Relaxed structures from a DFT study of these cases:
- Sn on Ga's site with added H near the interface of amorphous HfO2 on amorphous InGaZnO4
- Sn on Ga's site near the interface of amorphous HfO2 on amorphous InGaZnO4

They can include metastable forms and reference structures, such as a clean host or a free molecule. Learned potentials proposed many of the starting structures, and made any amorphous part.

A periodic cell (Ga19HHf40In20O160SnZn20, charge +2), relaxed in r2SCAN:
261
Lattice="11 0 0 0 11 0 0 0 26.3517" pbc="T T T"
O 7.871 1.045 0.063
O 6.046 8.411 0.114
In 1.719 9.33 0.227
O 4.394 5.699 0.43
O 5.186 0.096 0.478
Ga 0.885 4.346 0.712
O 3.43 8.275 0.662
In 9.53 2.169 0.854
O 10.404 5.619 0.882
Zn 5.223 2.034 0.97
O 0.207 7.974 1.135
O 7.632 9.782 1.547
Zn 6.961 7.491 1.579
O 7.183 5.435 1.66
In 4.846 9.566 1.816
In 1.889 1.054 1.879
In 9.694 9.535 1.853
O 0.741 10.303 1.867
O 0.77 2.852 1.984
O 1.841 5.363 2.017
Zn 7.246 0.596 2.069
In 3.622 6.608 2.148
O 3.658 2.176 2.2
Ga 9.003 5.525 2.193
O 8.758 7.449 2.326
O 6.585 2.427 2.358
Ga 0.651 6.783 2.492
O 9.241 3.692 2.59
O 9.22 0.932 2.675
Zn 6.154 4.229 2.813
O 5.33 7.735 2.785
O 3.211 10.46 2.83
Zn 2.954 3.797 2.909
O 2.002 7.822 3.161
O 5.851 10.854 3.442
O 4.524 4.907 3.507
Ga 1.642 9.624 3.562
Zn 4.243 0.96 3.685
O 10.452 5.941 3.652
Zn 8.161 2.481 3.75
In 0.098 3.858 3.762
O 10.279 9.292 3.938
O 1.221 0.619 4.093
In 9.067 7.594 4.517
In 10.179 0.38 4.559
O 1.983 3.952 4.618
O 7.623 5.953 4.567
In 5.744 7.064 4.713
Ga 6.806 10.319 4.889
O 6.869 3.214 5.036
O 7.205 8.579 5.044
O 3.657 6.751 5.081
O 10.185 2.649 5.176
O 8.178 0.574 5.269
O 3.771 1.748 5.401
O 2.045 9.432 5.449
In 3.626 4.715 5.605
Zn 5.518 2.127 5.936
Ga 7.263 4.763 5.921
In 2.012 0.652 6.052
Ga 2.965 8.007 6.161
O 5.981 0.074 6.412
O 5.599 5.468 6.399
O 9.889 7.538 6.473
O 10.939 10.763 6.498
Zn 0.351 8.823 6.689
O 4.693 8.494 6.795
Ga 10.656 3.089 6.892
Ga 7.805 0.992 7.054
O 8.34 4.918 7.425
O 1.767 7.462 7.438
O 0.075 4.785 7.453
Ga 4.797 10.171 7.488
O 1.032 1.965 7.567
O 6.552 2.318 7.628
Ga 9.765 6.125 7.591
O 3.178 4.301 7.681
Zn 5.547 6.965 7.688
O 3.078 10.804 7.725
O 9.237 2.194 7.768
Zn 1.73 5.652 8.116
O 8.42 10.702 8.223
In 10.444 0.445 8.421
O 7.141 7.339 8.695
Zn 2.212 2.717 8.851
In 7.87 3.453 8.934
O 0.575 9.607 8.896
Zn 5.597 1.51 9.132
Ga 4.351 4.491 9.229
O 4.513 6.336 9.211
Ga 2.349 9.947 9.21
O 5.56 10.553 9.155
In 7.553 9.226 9.309
O 10.209 6.708 9.351
O 4.091 2.631 9.562
O 3.612 8.7 9.752
O 6.188 4.458 9.986
O 2.316 5.356 10.074
Ga 10.879 8.36 10.1
O 7.148 1.825 10.321
O 10.349 0.972 10.397
Ga 3.092 7.036 10.495
O 2.807 0.048 10.637
In 6.311 6.614 10.551
O 9.262 9.107 10.632
O 8.922 3.962 10.685
O 1.571 2.648 10.754
Ga 9.594 5.699 10.797
Sn 4.673 9.936 11.016
O 1.396 7.904 11.06
O 6.384 8.821 11.06
H 6.047 1.177 11.345
In 8.595 0.672 11.358
Zn 0.892 0.635 11.609
In 3.489 1.954 11.568
Ga 1.676 4.335 11.589
O 8.164 6.5 11.607
Zn 6.94 3.467 11.702
O 5.272 0.782 11.823
O 4.51 6.761 11.81
O 10.986 5.158 11.86
O 3.501 3.991 12.102
O 0.334 9.966 12.533
In 9.874 3.266 12.572
In 8.632 8.479 12.599
O 4.117 9.382 12.822
O 7.985 2.185 12.853
Ga 4.466 5.285 12.889
Ga 1.091 8.335 12.958
O 8.09 10.529 12.971
O 10.821 1.554 13.141
O 6.201 4.598 13.112
O 2.628 1.054 13.252
O 10.418 7.484 13.331
O 2.026 6.707 13.449
O 1.165 3.893 13.525
Zn 5.522 8.335 13.543
Zn 7.739 5.85 13.759
O 7.214 7.688 13.836
O 9.377 4.679 13.997
Zn 10.347 10.739 13.955
Hf 0.256 5.736 14.141
Zn 3.2 10.371 14.195
Hf 1.46 2.129 14.496
Hf 7.429 0.983 14.598
O 4.277 5.564 14.707
O 1.839 8.878 14.741
O 5.671 2.287 15.038
Hf 2.995 7.167 15.284
O 4.704 8.272 15.331
O 8.996 10.914 15.342
Hf 5.671 4.26 15.403
O 0.693 0.346 15.496
O 8.432 2.385 15.688
O 7.341 5.233 15.679
O 6.11 10.847 15.696
O 2.901 2.673 15.82
O 1.66 5.663 15.817
O 0.075 2.832 15.875
O 10.219 6.036 15.906
O 3.349 10.798 16.061
Hf 9.196 4.293 16.205
Hf 4.558 1.301 16.518
Hf 10.003 1.19 16.559
Hf 1.283 9.751 16.739
Hf 5.861 9.069 16.799
O 7.523 8.049 16.92
O 2.393 7.87 17.134
O 10.804 8.269 17.133
O 5.371 4.273 17.32
Hf 1.791 3.384 17.484
Hf 0.608 6.426 17.458
O 10.895 4.346 17.642
O 10.493 10.625 17.786
O 5.093 7.421 17.892
O 5.871 1.479 18.027
O 8.312 4.634 17.957
Hf 6.756 6.127 18.146
Hf 9.041 8.758 18.14
O 3.483 2.294 18.246
O 9.333 1.994 18.282
O 2.252 10.269 18.349
O 5.106 9.936 18.524
O 7.956 10.408 18.532
O 1.037 1.991 18.622
O 2.123 5.164 18.55
Hf 3.549 8.507 19.014
Hf 5.227 3.224 19.153
O 8.122 7.196 19.203
Hf 9.839 3.785 19.304
O 10.591 6.139 19.311
Hf 9.679 0.422 19.631
Hf 6.321 0.263 19.75
Hf 2.568 0.853 19.672
O 5.845 5.296 19.684
O 1.667 7.78 19.68
O 9.99 8.986 19.957
O 6.85 2.503 20.161
O 4.564 1.282 20.36
Hf 1.391 5.777 20.38
O 8.641 4.779 20.536
O 0.525 0.186 20.598
O 4.273 7.602 20.649
O 3.002 9.935 20.607
O 9.702 2.204 20.745
O 0.434 4.038 20.711
O 4.167 3.837 20.78
O 8.121 0.168 20.909
Hf 9.263 6.685 20.918
Hf 0.801 9.138 21.036
O 2.276 2.005 21.37
O 5.991 9.934 21.441
Hf 4.683 5.724 21.58
Hf 7.536 3.543 21.733
O 0.168 7.031 21.743
Hf 0.387 2.236 21.863
O 7.914 7.833 21.854
O 2.559 5.94 21.985
Hf 4.187 9.232 22.247
Hf 4.128 2.34 22.312
O 6.522 5.211 22.274
Hf 7.903 9.782 22.388
O 2.086 8.696 22.597
O 10.081 9.559 22.564
O 4.03 0.232 22.834
O 6.163 2.418 22.871
O 8.968 5.651 22.859
O 5.093 7.393 23.085
O 8.716 2.901 23.249
O 4.159 4.292 23.199
O 0.614 0.817 23.447
Hf 1.541 6.969 23.447
O 0.413 3.4 23.51
Hf 7.259 6.728 23.554
O 8.517 0.123 24.01
O 7.263 8.763 24.117
O 3.265 2.128 24.293
Hf 9.703 4.419 24.334
Hf 10.402 10.424 24.364
O 3.964 9.27 24.503
O 6.121 0.301 24.569
Hf 7.315 1.985 24.566
O 0.105 6.023 24.59
O 2.959 6.34 24.703
Hf 4.126 0.244 24.859
O 5.899 5.844 24.874
O 0.614 8.633 24.883
Hf 1.206 2.074 24.991
Hf 4.006 4.346 25.163
O 8.497 6.346 25.265
Hf 4.587 7.424 25.291
O 8.258 3.587 25.615
O 5.579 3.068 25.714
Hf 7.274 10.023 25.789
O 10.798 0.817 25.92
O 10.759 3.357 25.916
Hf 10.166 7.274 25.855
O 9.305 9.255 25.912
O 2.272 3.691 26.014
O 2.383 0.388 26.115
Zn 6.87 4.824 26.207

A periodic cell (Ga19HHf40In20O160SnZn20, charge +2), relaxed in r2SCAN:
261
Lattice="11 0 0 0 11 0 0 0 26.3517" pbc="T T T"
O 7.872 1.043 0.058
O 6.052 8.41 0.102
In 1.723 9.328 0.227
O 4.387 5.711 0.438
O 5.182 0.1 0.468
Ga 0.889 4.35 0.715
O 3.437 8.278 0.667
In 9.53 2.179 0.868
O 10.401 5.617 0.899
Zn 5.228 2.035 0.98
O 0.215 7.981 1.122
O 7.636 9.78 1.538
Zn 6.991 7.524 1.583
O 7.196 5.454 1.669
In 4.845 9.577 1.814
In 1.895 1.059 1.894
In 9.706 9.569 1.853
O 0.75 10.311 1.855
O 0.774 2.86 1.988
O 1.853 5.375 2.001
Zn 7.26 0.606 2.051
O 3.669 2.176 2.204
Ga 9.005 5.531 2.235
In 3.636 6.624 2.18
O 8.792 7.47 2.318
O 6.608 2.441 2.353
Ga 0.656 6.785 2.474
O 9.242 0.901 2.648
O 9.238 3.687 2.631
Zn 6.161 4.24 2.807
O 5.363 7.757 2.775
O 3.213 10.461 2.833
Zn 2.957 3.798 2.898
O 1.993 7.835 3.15
O 5.859 10.87 3.408
O 4.524 4.92 3.478
Ga 1.631 9.631 3.569
Zn 4.245 0.955 3.7
O 10.472 5.951 3.657
Zn 8.137 2.476 3.79
In 0.117 3.867 3.776
O 10.327 9.316 3.935
O 1.234 0.635 4.09
O 7.68 5.986 4.526
In 9.124 7.622 4.513
In 10.198 0.409 4.568
O 2.01 3.999 4.605
In 5.806 7.148 4.716
Ga 6.849 10.373 4.842
O 3.699 6.849 5.006
O 7.274 8.64 5.029
O 6.826 3.244 5.058
O 8.185 0.66 5.235
O 10.225 2.654 5.189
O 3.763 1.724 5.405
In 3.659 4.821 5.55
O 2.073 9.46 5.45
Ga 7.287 4.806 5.879
Zn 5.459 2.185 6.023
In 2.023 0.658 6.067
Ga 3.008 8.046 6.156
O 5.656 5.586 6.332
O 6.002 0.099 6.352
O 9.912 7.561 6.484
O 10.967 10.776 6.495
Zn 0.39 8.838 6.718
O 4.736 8.498 6.823
Ga 10.655 3.091 6.917
Ga 7.753 1.012 7.055
O 0.089 4.798 7.435
O 8.364 4.908 7.383
O 1.826 7.505 7.454
Ga 4.869 10.197 7.46
O 1.012 1.954 7.608
O 3.291 4.559 7.593
Ga 9.774 6.124 7.57
O 9.209 2.191 7.742
O 6.476 2.28 7.697
Zn 5.544 6.948 7.718
O 3.144 10.779 7.732
Zn 1.741 5.662 8.063
O 8.448 10.647 8.102
In 10.406 0.441 8.416
O 7.212 7.227 8.659
In 7.85 3.483 8.904
O 0.576 9.584 8.86
O 5.741 10.482 9.079
Zn 2.024 2.321 9.15
In 7.694 9.114 9.171
Ga 2.332 10.044 9.228
Ga 4.198 4.565 9.255
O 4.53 6.492 9.333
O 10.249 6.715 9.322
Zn 5.533 1.571 9.38
O 3.921 2.709 9.555
O 6.09 4.462 9.973
O 2.397 5.415 10.104
Ga 10.906 8.351 10.073
O 3.564 8.944 10.102
O 2.235 0.469 10.342
O 7.228 1.964 10.262
O 10.151 0.962 10.397
In 6.373 6.532 10.537
O 9.04 3.988 10.578
Ga 3.124 7.121 10.56
O 9.287 9.066 10.619
Ga 9.642 5.712 10.766
O 1.358 2.79 10.939
O 6.557 8.71 11.013
Sn 5.042 9.966 10.967
O 1.386 7.886 11.085
In 8.389 0.654 11.354
O 5.118 0.87 11.389
Zn 0.68 0.597 11.558
In 3.351 1.933 11.591
Ga 1.687 4.457 11.636
O 8.197 6.458 11.605
Zn 6.788 3.306 11.699
O 0 5.249 11.905
O 4.544 6.862 11.975
O 3.486 3.988 12.117
In 9.905 3.226 12.424
O 0.266 9.925 12.538
In 8.577 8.474 12.578
O 7.99 2.168 12.871
Ga 4.478 5.245 12.891
O 7.812 10.49 12.933
Ga 1.008 8.287 12.967
O 4.617 9.701 13.008
O 6.194 4.542 13.081
O 10.826 1.544 13.166
O 2.655 0.997 13.325
O 10.359 7.478 13.388
H 5.271 10.287 13.436
O 1.996 6.681 13.455
O 1.181 3.918 13.567
Zn 5.473 7.939 13.56
Zn 7.804 5.748 13.695
O 7.254 7.576 13.847
O 9.407 4.569 13.973
Zn 10.418 10.72 14.005
Hf 0.198 5.705 14.15
Zn 3.069 10.36 14.285
Hf 1.441 2.153 14.476
Hf 7.434 0.976 14.593
O 4.272 5.532 14.711
O 1.85 8.86 14.698
O 5.666 2.256 15.037
Hf 2.947 7.1 15.295
O 4.657 8.203 15.286
O 9.01 10.895 15.291
Hf 5.665 4.224 15.409
O 0.716 0.304 15.516
O 7.345 5.17 15.63
O 6.083 10.799 15.621
O 8.429 2.345 15.724
O 2.897 2.631 15.83
O 1.621 5.617 15.832
O 0.098 2.784 15.909
O 10.172 6.002 15.913
O 3.388 10.71 16.143
Hf 9.166 4.255 16.212
Hf 4.533 1.282 16.527
Hf 10.003 1.161 16.566
Hf 5.792 9.048 16.771
Hf 1.245 9.71 16.786
O 7.463 8.055 16.93
O 2.342 7.848 17.122
O 10.759 8.235 17.139
O 5.371 4.26 17.325
Hf 1.767 3.352 17.489
Hf 0.562 6.388 17.469
O 10.864 4.316 17.648
O 10.473 10.594 17.788
O 5.037 7.394 17.87
O 5.853 1.454 18.015
O 8.276 4.623 17.955
Hf 8.999 8.741 18.149
Hf 6.72 6.115 18.164
O 9.331 1.973 18.285
O 3.469 2.275 18.253
O 2.201 10.236 18.384
O 5.098 9.905 18.523
O 7.949 10.41 18.538
O 1.026 1.959 18.631
O 2.091 5.141 18.552
Hf 3.529 8.485 19.033
Hf 5.211 3.203 19.161
O 8.094 7.182 19.207
Hf 9.813 3.769 19.316
O 10.565 6.117 19.319
Hf 9.664 0.405 19.642
Hf 2.556 0.836 19.689
O 5.818 5.287 19.693
O 1.649 7.76 19.686
Hf 6.307 0.239 19.756
O 9.968 8.974 19.956
O 6.839 2.489 20.153
O 4.556 1.269 20.358
Hf 1.373 5.761 20.39
O 8.614 4.767 20.54
O 0.51 0.171 20.61
O 3.005 9.921 20.613
O 0.413 4.021 20.711
O 4.26 7.583 20.654
O 9.683 2.189 20.755
O 4.157 3.821 20.788
O 8.104 0.16 20.914
Hf 9.246 6.668 20.931
Hf 0.778 9.123 21.045
O 2.264 1.993 21.371
O 5.981 9.918 21.438
Hf 4.666 5.71 21.6
Hf 7.517 3.524 21.74
O 0.152 7.017 21.746
Hf 0.373 2.221 21.871
O 7.899 7.823 21.853
O 2.542 5.925 21.991
Hf 4.116 2.328 22.324
O 6.512 5.197 22.279
Hf 4.178 9.223 22.26
Hf 7.898 9.772 22.394
O 2.075 8.683 22.594
O 10.075 9.548 22.56
O 4.026 0.221 22.834
O 6.148 2.405 22.869
O 8.96 5.647 22.862
O 5.087 7.383 23.089
O 4.149 4.285 23.209
O 8.695 2.899 23.261
O 0.612 0.808 23.447
O 0.398 3.391 23.511
Hf 1.529 6.962 23.461
Hf 7.247 6.72 23.558
O 8.514 0.11 24.008
O 7.261 8.753 24.114
O 3.256 2.114 24.289
Hf 9.696 4.412 24.343
Hf 10.398 10.417 24.369
O 3.953 9.264 24.506
O 6.118 0.292 24.561
Hf 7.296 1.987 24.582
O 0.092 6.017 24.6
O 2.952 6.338 24.705
Hf 4.121 0.239 24.865
O 5.889 5.833 24.878
O 0.611 8.624 24.881
Hf 1.202 2.066 24.998
Hf 4.013 4.348 25.179
O 8.484 6.334 25.271
Hf 4.58 7.42 25.31
O 8.258 3.583 25.631
O 5.578 3.054 25.709
Hf 7.275 10.019 25.784
O 10.787 0.814 25.914
O 10.759 3.358 25.922
Hf 10.156 7.271 25.868
O 9.302 9.249 25.906
O 2.274 3.686 26.013
O 2.378 0.39 26.113
Zn 6.903 4.858 26.213

A periodic cell (Ga19HHf40In20O160SnZn20, charge +2), relaxed in r2SCAN:
261
Lattice="11 0 0 0 11 0 0 0 26.3517" pbc="T T T"
O 7.804 1.045 0.066
O 5.989 8.401 0.13
In 1.68 9.323 0.224
O 4.331 5.702 0.439
O 5.137 0.085 0.465
Ga 0.827 4.348 0.721
O 3.384 8.269 0.678
In 9.461 2.18 0.869
O 10.336 5.606 0.881
Zn 5.194 2.022 0.99
O 0.177 7.966 1.131
Zn 6.934 7.514 1.608
O 7.585 9.777 1.551
O 7.137 5.444 1.698
In 4.806 9.563 1.824
In 1.857 1.051 1.888
In 9.661 9.565 1.858
O 0.717 10.299 1.86
O 0.736 2.852 1.986
O 1.795 5.366 2.015
Zn 7.22 0.594 2.078
O 3.627 2.166 2.2
Ga 8.958 5.525 2.225
In 3.599 6.598 2.192
O 8.745 7.463 2.314
O 6.576 2.424 2.353
Ga 0.624 6.792 2.494
O 9.201 3.684 2.623
O 9.211 0.893 2.651
O 5.305 7.743 2.807
O 3.187 10.459 2.84
Zn 2.913 3.784 2.904
Zn 6.146 4.211 2.876
O 1.972 7.822 3.173
O 5.824 10.859 3.429
O 4.482 4.882 3.491
Ga 1.615 9.623 3.573
Zn 4.223 0.965 3.7
O 10.424 5.947 3.651
Zn 8.135 2.457 3.796
In 0.081 3.87 3.765
O 10.289 9.303 3.933
O 1.222 0.609 4.095
In 9.078 7.614 4.518
In 10.184 0.391 4.568
O 1.965 3.962 4.618
O 7.627 5.985 4.553
In 5.752 7.123 4.748
Ga 6.818 10.358 4.861
O 6.809 3.247 5.028
O 3.656 6.753 5.048
O 7.235 8.623 5.032
O 8.176 0.632 5.244
O 10.2 2.631 5.163
O 3.766 1.758 5.407
O 2.054 9.424 5.463
In 3.639 4.714 5.583
Ga 7.268 4.787 5.903
Zn 5.487 2.147 6.04
In 2.029 0.639 6.061
Ga 2.984 7.993 6.159
O 5.991 0.094 6.371
O 5.616 5.513 6.377
O 9.923 7.553 6.465
O 10.961 10.771 6.496
Zn 0.388 8.83 6.705
O 4.729 8.48 6.764
Ga 10.692 3.067 6.879
Ga 7.808 1.004 7.064
O 0.127 4.775 7.375
O 8.39 4.914 7.371
Ga 9.825 6.108 7.543
O 1.82 7.438 7.46
Ga 4.844 10.171 7.454
O 1.068 1.955 7.583
O 9.271 2.179 7.736
O 6.556 2.292 7.679
O 3.25 4.285 7.654
Zn 5.569 6.962 7.709
O 3.131 10.8 7.733
Zn 1.777 5.598 8.083
O 8.468 10.675 8.172
In 10.467 0.447 8.425
O 7.194 7.264 8.686
Zn 2.304 2.637 8.849
In 7.931 3.486 8.911
O 0.649 9.601 8.866
O 5.686 10.479 9.074
Ga 4.409 4.446 9.236
O 4.568 6.305 9.23
In 7.645 9.157 9.228
Ga 2.419 9.94 9.223
O 10.332 6.679 9.293
Zn 5.71 1.447 9.372
O 4.144 2.6 9.542
O 3.701 8.704 9.773
O 6.241 4.444 10.018
O 2.356 5.311 10.034
Ga 10.982 8.32 10.041
O 7.364 1.921 10.249
O 10.331 0.916 10.415
Ga 3.137 7.001 10.429
O 9.202 3.925 10.521
In 6.375 6.594 10.583
O 9.36 9.043 10.571
Ga 9.751 5.658 10.738
O 2.787 10.993 10.691
O 1.655 2.563 10.78
O 6.517 8.798 11.019
Sn 4.837 9.949 10.96
O 1.472 7.869 11.053
In 8.516 0.591 11.308
Zn 0.925 0.603 11.507
O 8.284 6.407 11.547
O 5.366 0.766 11.556
In 3.594 1.861 11.605
Ga 1.779 4.271 11.555
Zn 6.796 3.23 11.702
O 4.484 6.795 11.816
O 0.112 5.142 11.869
O 3.629 3.966 12.01
In 9.907 3.205 12.436
In 8.771 8.397 12.522
O 0.489 9.97 12.557
H 4.243 8.313 12.721
O 8.062 2.114 12.858
Ga 4.49 5.298 12.878
O 4.36 9.288 12.866
Ga 1.162 8.321 12.968
O 8.342 10.462 12.992
O 10.988 1.585 13.11
O 6.208 4.507 13.069
O 10.528 7.444 13.314
O 2.894 1.005 13.427
O 1.381 3.915 13.494
O 2.111 6.759 13.543
Zn 7.798 5.758 13.599
O 7.321 7.598 13.69
O 9.46 4.606 13.923
Zn 10.466 10.771 13.914
Hf 0.338 5.662 14.103
Zn 6.095 8.91 14.073
Hf 1.557 2.133 14.431
Zn 3.279 10.328 14.38
Hf 7.641 0.95 14.606
O 4.297 5.511 14.704
O 1.926 8.922 14.839
O 5.834 2.184 15.117
Hf 5.722 4.209 15.332
O 4.705 8.243 15.336
O 6.54 10.398 15.28
O 9.278 0.031 15.371
Hf 3.037 7.114 15.384
O 0.909 0.368 15.607
O 7.352 5.23 15.555
O 8.58 2.406 15.746
O 2.963 2.756 15.811
O 0.235 2.909 15.812
O 10.25 6.032 15.823
O 1.683 5.565 15.88
Hf 9.152 4.345 16.147
O 4.046 10.737 16.142
Hf 4.513 1.554 16.598
Hf 10.218 1.313 16.671
Hf 1.075 9.654 16.789
Hf 5.665 9.212 16.871
O 7.327 8.081 17
O 2.223 7.823 17.17
O 10.618 8.219 17.159
O 5.353 4.185 17.251
Hf 1.75 3.464 17.395
Hf 0.51 6.4 17.45
O 10.79 4.325 17.632
O 10.401 10.601 17.834
O 8.226 4.731 17.897
O 4.899 7.464 17.852
O 5.812 1.457 18.061
Hf 6.66 6.207 18.124
Hf 8.888 8.781 18.172
O 2.243 10.276 18.223
O 0.969 1.887 18.315
O 9.268 2.003 18.328
O 3.404 2.406 18.295
O 2.013 5.2 18.571
O 7.834 10.443 18.584
O 5.036 9.898 18.707
Hf 3.417 8.508 19.042
Hf 5.172 3.286 19.192
O 7.988 7.223 19.239
Hf 9.702 3.83 19.3
O 10.475 6.133 19.308
Hf 2.455 0.857 19.629
O 5.698 5.354 19.629
Hf 9.526 0.447 19.657
O 1.535 7.814 19.714
Hf 6.201 0.257 19.835
O 9.859 8.967 19.986
O 6.768 2.554 20.195
O 4.461 1.3 20.365
Hf 1.272 5.795 20.391
O 0.414 0.226 20.542
O 8.495 4.816 20.509
O 2.85 9.978 20.595
O 0.337 4.024 20.657
O 4.15 7.632 20.684
O 9.574 2.246 20.787
O 4.092 3.863 20.797
Hf 9.161 6.701 20.925
O 8.008 0.191 20.972
Hf 0.668 9.17 21.07
O 2.17 2.029 21.311
O 5.897 9.936 21.512
Hf 4.575 5.748 21.601
Hf 7.48 3.564 21.783
O 0.056 7.023 21.764
Hf 0.287 2.252 21.867
O 7.838 7.838 21.893
O 2.451 5.942 21.991
Hf 4.032 2.351 22.309
O 6.418 5.229 22.259
Hf 4.069 9.239 22.268
Hf 7.809 9.787 22.437
O 1.984 8.702 22.6
O 10.018 9.576 22.564
O 3.923 0.24 22.834
O 6.069 2.441 22.879
O 8.854 5.588 22.851
O 4.999 7.4 23.103
O 4.061 4.309 23.207
O 8.624 2.888 23.315
O 0.537 0.825 23.435
O 0.327 3.413 23.506
Hf 1.451 6.972 23.466
Hf 7.171 6.717 23.567
O 8.447 0.093 24.04
O 7.179 8.745 24.147
O 3.184 2.136 24.283
Hf 9.611 4.425 24.378
Hf 10.335 10.426 24.385
O 3.876 9.279 24.513
O 6.052 0.296 24.552
Hf 7.207 2.005 24.605
O 0.014 6.028 24.595
O 2.877 6.355 24.717
Hf 4.056 0.257 24.861
O 5.819 5.83 24.881
O 0.544 8.629 24.891
Hf 1.133 2.078 24.987
Hf 3.939 4.351 25.173
O 8.428 6.332 25.26
Hf 4.514 7.427 25.315
O 5.503 3.047 25.71
O 8.176 3.597 25.672
Hf 7.205 10.024 25.802
O 10.732 0.815 25.916
O 10.692 3.351 25.924
Hf 10.094 7.276 25.882
O 9.243 9.249 25.924
O 2.201 3.697 26.006
O 2.322 0.398 26.11
Zn 6.8 4.859 26.248
